Relaxed surfaces of CaCs6Ge8 (Pa-3)

Miller indices refer to the conventional cell with roughly a = 13.9 Å. A slab's termination, or an adsorbate's site, needn't be the most stable one. Unless it was free, the lattice is the bulk crystal's, which may come from another functional.

A (100) slab (4 Ca, 24 Cs and 32 Ge atoms), relaxed in r2SCAN with the first 20 atoms held:
60
Lattice="13.891 0 0 0 13.891 0 0 0 30.0836" pbc="T T F"
Ge 0.618 2.684 12.712
Ge 6.327 9.63 12.712
Cs 6.279 3.379 13.949
Cs 0.666 10.325 13.949
Ge 2.642 2.642 14.211
Ge 4.303 9.588 14.211
Ge 1.143 0.618 14.253
Ge 5.802 7.564 14.253
Cs 2.38 6.279 14.948
Cs 4.565 13.225 14.948
Cs 9.326 6.279 15.136
Cs 11.511 13.225 15.136
Ge 8.089 0.618 15.83
Ge 12.748 7.564 15.83
Ge 9.588 2.642 15.872
Ge 11.249 9.588 15.872
Cs 13.225 3.379 16.134
Cs 7.612 10.325 16.134
Ge 7.564 2.684 17.371
Ge 13.273 9.63 17.371
Cs 9.12 0.944 8.662
Cs 11.717 7.889 8.662
Ge 8.306 6.371 8.962
Ge 12.531 13.316 8.962
Cs 13.3 3.021 9.068
Ge 9.973 4.522 9.101
Cs 7.536 9.967 9.068
Ge 10.864 11.467 9.101
Ge 7.838 4.285 10.45
Ge 12.999 11.231 10.45
Cs 3.74 4.392 10.892
Cs 3.205 11.337 10.892
Ge 9.735 5.969 11.172
Ge 11.101 12.915 11.172
Ca 6.959 6.917 11.563
Ca 13.878 13.862 11.563
Ge 2.683 1.128 12.185
Ge 4.263 8.074 12.185
Cs 10.584 2.608 12.384
Cs 10.253 9.554 12.384
Cs 3.638 2.608 17.699
Cs 3.307 9.554 17.699
Ge 9.629 1.128 17.898
Ge 11.208 8.074 17.898
Ca 0.013 6.917 18.521
Ca 6.932 13.862 18.521
Ge 2.79 5.969 18.912
Ge 4.156 12.915 18.912
Cs 10.686 4.392 19.192
Cs 10.151 11.337 19.192
Ge 0.892 4.285 19.634
Ge 6.053 11.231 19.634
Cs 6.355 3.021 21.016
Ge 3.027 4.522 20.983
Cs 0.591 9.967 21.016
Ge 3.918 11.467 20.983
Ge 1.361 6.371 21.121
Ge 5.585 13.316 21.121
Cs 2.174 0.944 21.422
Cs 4.771 7.889 21.422

A (100) slab (4 Ca, 24 Cs and 32 Ge atoms), relaxed in r2SCAN with the first 32 atoms held:
60
Lattice="13.891 0 0 0 13.891 0 0 0 32.4563" pbc="T T F"
Ca 0 0 12.755
Ca 6.946 6.946 12.755
Ge 2.684 1.143 13.374
Cs 10.325 2.38 13.422
Ge 4.261 8.089 13.374
Cs 10.512 9.326 13.422
Ge 0.618 2.684 13.899
Ge 6.327 9.63 13.899
Cs 6.279 3.379 15.136
Cs 0.666 10.325 15.136
Ge 1.143 0.618 15.44
Ge 2.642 2.642 15.398
Ge 5.802 7.564 15.44
Ge 4.303 9.588 15.398
Cs 2.38 6.279 16.134
Cs 4.565 13.225 16.134
Cs 9.326 6.279 16.322
Cs 11.511 13.225 16.322
Ge 8.089 0.618 17.017
Ge 12.748 7.564 17.017
Ge 9.588 2.642 17.059
Ge 11.249 9.588 17.059
Cs 13.225 3.379 17.321
Cs 7.612 10.325 17.321
Ge 7.564 2.684 18.557
Ge 13.273 9.63 18.557
Cs 3.379 2.38 19.035
Cs 3.566 9.326 19.035
Ge 9.63 1.143 19.083
Ge 11.207 8.089 19.083
Ca 6.946 0 19.701
Ca 0 6.946 19.701
Cs 6.675 4.158 8.037
Cs 0.271 11.104 8.037
Cs 9.267 0.414 9.897
Cs 11.569 7.36 9.897
Ge 9.569 4.179 10.107
Ge 8.164 6.315 10.122
Ge 11.268 11.124 10.107
Ge 12.672 13.26 10.122
Ge 7.416 4.198 11.495
Ge 13.421 11.143 11.495
Cs 3.355 4.516 12.17
Ge 9.514 5.577 12.203
Cs 3.59 11.461 12.17
Ge 11.323 12.523 12.203
Cs 10.301 4.516 20.287
Ge 2.568 5.577 20.253
Cs 10.536 11.461 20.287
Ge 4.377 12.523 20.253
Ge 0.47 4.198 20.962
Ge 6.475 11.143 20.962
Ge 2.623 4.179 22.35
Ge 1.219 6.315 22.335
Ge 4.322 11.124 22.35
Ge 5.727 13.26 22.335
Cs 2.322 0.414 22.559
Cs 4.624 7.36 22.559
Cs 13.62 4.158 24.419
Cs 7.216 11.104 24.419

A (111) slab (8 Ca, 48 Cs and 64 Ge atoms), relaxed in r2SCAN with the first 76 atoms held:
120
Lattice="19.6449 0 0 9.8224 17.013 0 0 0 34.3429" pbc="T T F"
Ge 22.351 6.805 12.629
Ge 14.362 11.267 12.629
Ge 22.221 15.954 12.629
Cs 8.611 1.515 12.861
Cs 14.027 6.699 12.861
Cs 6.829 8.798 12.861
Ca 9.822 5.671 13.161
Ca 19.645 5.671 13.161
Ca 14.734 14.177 13.161
Ca 24.556 14.177 13.161
Cs 12.816 2.544 13.462
Cs 5.618 4.643 13.462
Cs 11.034 9.827 13.462
Ge 5.283 0.075 13.694
Ge 16.938 4.537 13.694
Ge 7.247 12.4 13.694
Cs 16.888 0.776 14.231
Cs 2.051 2 14.231
Cs 10.529 14.237 14.231
Ge 20.891 8.077 14.408
Ge 16.194 11.896 14.408
Ge 21.85 14.053 14.408
Ge 23.381 7.828 14.687
Ge 14.734 9.863 14.687
Ge 20.82 16.335 14.687
Ge 21.98 5.761 15.014
Ge 13.644 12.11 15.014
Ge 23.31 16.155 15.014
Ge 8.733 4.613 15.728
Ge 11.283 5.256 15.728
Ge 9.451 7.143 15.728
Cs 17.491 7.883 16.21
Cs 23.717 11.206 16.21
Cs 17.727 14.937 16.21
Ge 0 0 16.605
Cs 18.806 3.787 16.979
Cs 26.607 14.393 16.979
Cs 13.522 15.846 16.979
Cs 10.661 1.884 17.363
Cs 6.123 6.838 17.363
Cs 12.683 8.291 17.363
Ge 9.822 5.671 17.738
Cs 21.563 7.747 18.133
Cs 15.573 11.478 18.133
Cs 21.799 14.801 18.133
Ge 18.184 0.415 18.615
Ge 1.09 1.058 18.615
Ge 10.194 15.541 18.615
Ge 15.979 6.529 19.329
Ge 25.646 10.574 19.329
Ge 17.31 16.923 19.329
Ge 18.47 6.349 19.656
Ge 24.556 12.821 19.656
Ge 15.908 14.856 19.656
Ge 17.44 8.631 19.935
Ge 23.095 10.788 19.935
Ge 18.399 14.607 19.935
Cs 7.772 3.671 20.112
Cs 12.579 4.895 20.112
Cs 9.116 8.447 20.112
Ge 12.529 1.134 20.649
Ge 4.54 5.596 20.649
Ge 12.398 10.283 20.649
Cs 4.205 1.028 20.881
Cs 16.652 3.127 20.881
Cs 8.611 12.857 20.881
Ca 0 0 21.181
Ca 9.822 0 21.181
Ca 4.911 8.506 21.181
Ca 14.734 8.506 21.181
Cs 20.857 4.156 21.482
Cs 12.816 13.886 21.482
Cs 25.262 15.985 21.482
Ge 17.069 6.729 21.714
Ge 24.927 11.417 21.714
Ge 16.938 15.879 21.714
Ge 9.822 5.671 8.562
Cs 7.406 2.762 8.998
Cs 13.55 5.033 8.998
Cs 8.512 9.218 8.998
Cs 15.65 0.023 10.298
Cs 2.018 3.448 10.298
Cs 11.8 13.541 10.298
Ge 10.363 4.256 10.608
Ge 8.327 5.91 10.608
Ge 10.777 6.847 10.608
Ge 17.292 5.548 11.261
Ge 25.839 12.201 11.261
Ge 15.804 16.277 11.261
Ge 4.921 1.517 11.635
Ge 15.871 3.504 11.635
Ge 8.675 11.993 11.635
Ge 18.365 3.257 11.884
Ge 27.286 14.276 11.884
Ge 13.283 16.492 11.884
Cs 17.537 9.24 12.174
Cs 22.519 10.568 12.174
Cs 18.879 14.218 12.174
Cs 20.411 8.466 22.169
Cs 16.771 12.116 22.169
Cs 21.752 13.444 22.169
Ge 11.102 2.414 22.459
Ge 6.362 6.191 22.459
Ge 12.004 8.408 22.459
Ge 13.597 2.167 22.707
Ge 4.901 4.154 22.707
Ge 10.969 10.691 22.707
Ge 12.176 0.123 23.082
Ge 3.841 6.407 23.082
Ge 13.451 10.483 23.082
Ge 19.104 1.415 23.734
Ge 28.513 15.837 23.734
Ge 11.318 16.774 23.734
Cs 7.805 2.223 24.045
Cs 13.818 5.648 24.045
Cs 7.845 9.143 24.045
Cs 15.918 0.638 25.345
Cs 2.416 2.909 25.345
Cs 11.133 13.466 25.345
Ge 0 0 25.781

A (210) slab (8 Ca, 48 Cs and 64 Ge atoms), relaxed in r2SCAN with the first 38 atoms held:
120
Lattice="13.891 0 0 0 31.0613 0 0 0 28.8045" pbc="T T F"
Cs 0.666 2.488 12.277
Cs 6.279 18.019 12.277
Ge 11.249 0.439 12.478
Ge 9.588 15.969 12.478
Ge 12.748 8.337 12.649
Ge 8.089 23.867 12.649
Ge 11.207 6.254 13.103
Cs 3.379 14.085 13.127
Ge 9.63 21.785 13.103
Cs 3.566 29.616 13.127
Ge 7.564 14.648 13.186
Ge 13.273 30.178 13.186
Cs 7.612 0.534 13.254
Cs 13.225 16.065 13.254
Cs 2.38 9.7 13.403
Cs 4.565 25.231 13.403
Cs 9.326 9.533 13.487
Cs 11.511 25.063 13.487
Ca 0 6.212 14.402
Ca 6.946 21.743 14.402
Cs 4.565 2.892 15.317
Cs 2.38 18.423 15.317
Cs 11.511 2.724 15.401
Cs 9.326 18.255 15.401
Cs 6.279 11.891 15.551
Ge 0.618 13.307 15.619
Cs 0.666 27.421 15.551
Ge 6.327 28.838 15.619
Ge 2.684 6.171 15.702
Cs 10.325 13.87 15.678
Ge 4.261 21.701 15.702
Cs 10.512 29.401 15.678
Ge 1.143 4.088 16.156
Ge 5.802 19.619 16.156
Ge 2.642 11.986 16.327
Ge 4.303 27.516 16.327
Cs 13.225 9.936 16.528
Cs 7.612 25.467 16.528
Ca 6.357 2.753 7.867
Cs 2.492 30.345 8.857
Cs 4.011 15.301 9.018
Cs 11.41 15.182 9.278
Ge 0.795 25.832 9.346
Cs 0.798 8.756 9.432
Ge 6.208 10.208 9.413
Cs 6.217 24.148 9.375
Cs 9.294 30.628 9.387
Ge 4.019 2.731 9.491
Cs 9.855 10.567 9.485
Ge 2.436 18.694 9.492
Cs 11.016 26.034 9.483
Ge 5.741 0.755 9.916
Ge 0.644 17.008 9.856
Cs 13.706 22.244 9.932
Ge 4.311 8.825 10.241
Ge 2.703 24.446 10.158
Ge 4.131 11.327 10.513
Cs 10.512 3.689 10.595
Cs 7.408 6.857 10.574
Ge 8.018 15.211 10.648
Ge 2.79 26.911 10.618
Ge 12.781 30.683 10.642
Ge 6.322 3.186 10.755
Ge 11.26 7.392 10.822
Cs 10.681 19.216 10.843
Ge 9.619 22.916 10.837
Ca 6.778 12.555 11.156
Ca 0.104 28.014 11.242
Ge 13.276 6.038 11.489
Ge 0.589 18.951 11.469
Ge 7.598 21.55 11.489
Ge 2.566 17.469 11.714
Ge 4.44 1.845 11.776
Cs 3.494 5.649 11.865
Ge 9.547 13.49 11.937
Cs 3.462 21.283 11.937
Ge 1.122 25.323 11.946
Ge 5.775 9.899 12.026
Ge 11.254 29.011 11.989
Ge 12.72 18.056 16.778
Ge 4.309 30.006 16.815
Ge 8.068 2.632 16.858
Cs 10.408 6.672 16.867
Ge 2.602 14.465 16.867
Cs 10.44 22.306 16.94
Ge 11.385 26.111 17.029
Ge 9.512 10.486 17.091
Ge 0.653 6.405 17.316
Ge 7.534 9.004 17.336
Ge 6.33 21.917 17.316
Ca 13.724 15.4 17.649
Ca 7.049 31.002 17.563
Ge 2.673 5.039 17.967
Cs 3.735 8.74 17.962
Ge 4.315 20.563 17.983
Ge 13.268 24.769 18.049
Ge 9.735 1.045 18.186
Ge 1.073 12.744 18.157
Cs 0.463 21.098 18.231
Cs 3.566 24.266 18.209
Ge 5.836 28.334 18.162
Ge 11.076 16.628 18.292
Ge 9.649 3.509 18.646
Ge 11.257 19.13 18.563
Cs 6.76 5.711 18.873
Ge 7.589 10.947 18.948
Ge 12.687 27.2 18.888
Cs 4.071 1.921 19.321
Ge 9.381 9.261 19.312
Cs 2.909 17.388 19.32
Ge 10.964 25.224 19.314
Cs 13.162 3.807 19.43
Ge 13.153 17.747 19.391
Cs 7.744 19.199 19.373
Cs 2.349 28.388 19.418
Ge 7.74 2.123 19.459
Cs 4.465 12.773 19.526
Cs 10.956 12.654 19.787
Cs 9.437 28.671 19.948
Ca 13.302 25.202 20.937

A (302) slab (12 Ca, 72 Cs and 96 Ge atoms), relaxed in r2SCAN with the first 74 atoms held:
180
Lattice="13.891 0 0 0 50.0848 0 0 0 27.938" pbc="T T F"
Ge 2.642 0.733 11.854
Ge 4.303 25.775 11.854
Cs 6.279 1.491 12.045
Ca 6.946 5.779 12.043
Cs 7.612 10.067 12.041
Ge 5.802 13.407 12.007
Cs 0.666 26.534 12.045
Ca 0 30.821 12.043
Cs 13.225 35.109 12.041
Ge 1.143 38.45 12.007
Ge 12.748 23.193 12.079
Ge 8.089 48.236 12.079
Ge 11.249 10.825 12.231
Ge 9.588 35.868 12.231
Ge 4.261 6.387 13.191
Cs 10.325 18.84 13.203
Ge 11.249 24.854 13.236
Ge 2.684 31.43 13.191
Cs 10.512 43.882 13.203
Ge 9.588 49.896 13.236
Ge 12.748 12.532 13.319
Cs 2.38 14.091 13.298
Ge 8.089 37.575 13.319
Cs 4.565 39.133 13.298
Ge 0.618 18.322 13.431
Ge 6.327 43.364 13.431
Ge 13.273 9.959 13.455
Cs 9.326 13.987 13.453
Ge 7.564 35.001 13.455
Cs 11.511 39.029 13.453
Ge 2.684 19.895 13.849
Ge 4.261 44.938 13.849
Cs 13.225 0.279 13.863
Cs 10.512 7.39 13.917
Cs 7.612 25.322 13.863
Cs 10.325 32.432 13.917
Cs 3.566 9.947 14.021
Ca 0 21.19 13.969
Cs 3.379 34.99 14.021
Ca 6.946 46.232 13.969
Cs 6.279 17.058 14.075
Ge 11.207 22.484 14.089
Cs 0.666 42.1 14.075
Ge 9.63 47.527 14.089
Cs 2.38 3.35 14.485
Ge 6.327 7.378 14.483
Ge 13.273 24.057 14.507
Cs 4.565 28.393 14.485
Ge 0.618 32.421 14.483
Ge 7.564 49.1 14.507
Cs 9.326 3.246 14.641
Ge 5.802 4.805 14.619
Cs 11.511 28.289 14.641
Ge 1.143 29.847 14.619
Ge 11.207 10.95 14.747
Ge 2.642 17.526 14.702
Cs 3.566 23.54 14.735
Ge 9.63 35.992 14.747
Ge 4.303 42.568 14.702
Cs 3.379 48.582 14.735
Ge 4.303 6.512 15.707
Ge 2.642 31.554 15.707
Ge 12.748 3.93 15.931
Cs 0.666 7.27 15.897
Ca 0 11.558 15.895
Cs 13.225 15.846 15.893
Ge 1.143 19.186 15.859
Ge 8.089 28.972 15.931
Cs 6.279 32.313 15.897
Ca 6.946 36.6 15.895
Cs 7.612 40.888 15.893
Ge 5.802 44.229 15.859
Ge 9.588 16.604 16.084
Ge 11.249 41.647 16.084
Cs 13.086 44.737 6.922
Ca 0.613 49.752 8.077
Ge 8.048 17.577 8.31
Ge 11.995 41.765 8.294
Cs 5.76 9 8.438
Ge 9.74 5.178 8.502
Cs 6.412 21.016 8.54
Ge 11.121 30.268 8.477
Cs 1.407 33.847 8.656
Ge 4.603 24.866 9.285
Cs 11.079 37.952 9.262
Ge 3.013 0.375 9.414
Cs 9.887 13.125 9.394
Ge 7.602 4.398 9.521
Ge 6.231 12.55 9.533
Cs 3.409 28.453 9.506
Ge 13.265 29.483 9.485
Ge 0.834 37.514 9.522
Ge 10.803 43.59 9.541
Ge 9.453 19.127 9.648
Ge 8.378 6.919 9.733
Cs 10.103 27.013 9.792
Ge 12.453 31.993 9.757
Ca 0.264 40.391 9.805
Cs 10.658 1.92 9.935
Cs 3.678 3.984 9.873
Ca 6.632 15.477 9.85
Cs 11.897 7.637 10.01
Ge 4.091 13.921 10.018
Cs 12.778 17.892 10.025
Cs 8.932 32.656 10.028
Ge 2.891 38.996 10.043
Ge 13.239 43.228 10.206
Ge 0.779 1.487 10.345
Cs 0.794 11.543 10.386
Ge 9.35 16.688 10.403
Cs 6.192 36.481 10.373
Ge 6.384 26.157 10.475
Cs 7.909 41.532 10.568
Cs 2.245 22.523 10.735
Cs 4.639 47.453 10.682
Ge 7.349 18.284 10.796
Ge 11.465 41.456 10.78
Ge 1.261 48.998 10.803
Ge 4.378 11.597 10.931
Cs 11.622 47.137 10.947
Cs 9.218 22.565 11.028
Ge 2.66 36.677 10.997
Cs 3.254 42.81 11.035
Ge 9.626 5.081 11.085
Cs 3.548 17.666 11.056
Ge 11.227 30.105 11.06
Ge 5.607 23.701 11.28
Ge 12.553 43.721 16.659
Ge 2.68 12.257 16.853
Cs 10.2 24.612 16.903
Ge 9.606 30.745 16.941
Ge 4.281 37.317 16.878
Cs 2.272 44.857 16.91
Cs 10.493 49.756 16.882
Ge 11.323 5.74 17.007
Cs 4.677 20.285 16.991
Ge 8.207 18.424 17.135
Ge 0.404 49.138 17.142
Ge 4.519 25.966 17.158
Cs 9.19 44.898 17.203
Cs 11.584 19.969 17.256
Cs 0.963 25.89 17.37
Ge 2.404 0.649 17.535
Ge 13.33 41.264 17.463
Cs 7.74 5.794 17.552
Ge 7.724 15.85 17.593
Cs 13.137 30.941 17.565
Ge 6.294 24.194 17.732
Ge 11.037 3.416 17.92
Cs 4.952 9.7 17.928
Ge 9.836 28.426 17.895
Cs 1.986 34.766 17.91
Cs 5.833 49.529 17.913
Cs 3.712 15.417 18.003
Ca 13.578 1.86 18.088
Cs 10.624 13.353 18.065
Ca 7.209 27.031 18.133
Cs 3.157 40.409 18.146
Ge 1.433 10.418 18.205
Ge 5.507 35.429 18.181
Ge 2.507 48.295 18.29
Ge 13.176 4.787 18.405
Ge 0.657 12.939 18.417
Ge 3.857 23.832 18.397
Ge 7.779 29.908 18.416
Cs 10.355 38.969 18.432
Cs 2.941 4.212 18.544
Ge 9.959 16.962 18.524
Ge 6.319 37.939 18.453
Cs 4.134 29.47 18.676
Ge 11.549 42.556 18.653
Cs 8.353 33.574 19.282
Ge 2.795 12.159 19.436
Cs 13.358 46.406 19.398
Cs 12.706 8.337 19.5
Ge 4.176 37.153 19.461
Ge 5.05 25.656 19.644
Ge 1.103 49.845 19.628
Ca 7.558 17.67 19.861
Cs 6.141 22.685 21.016
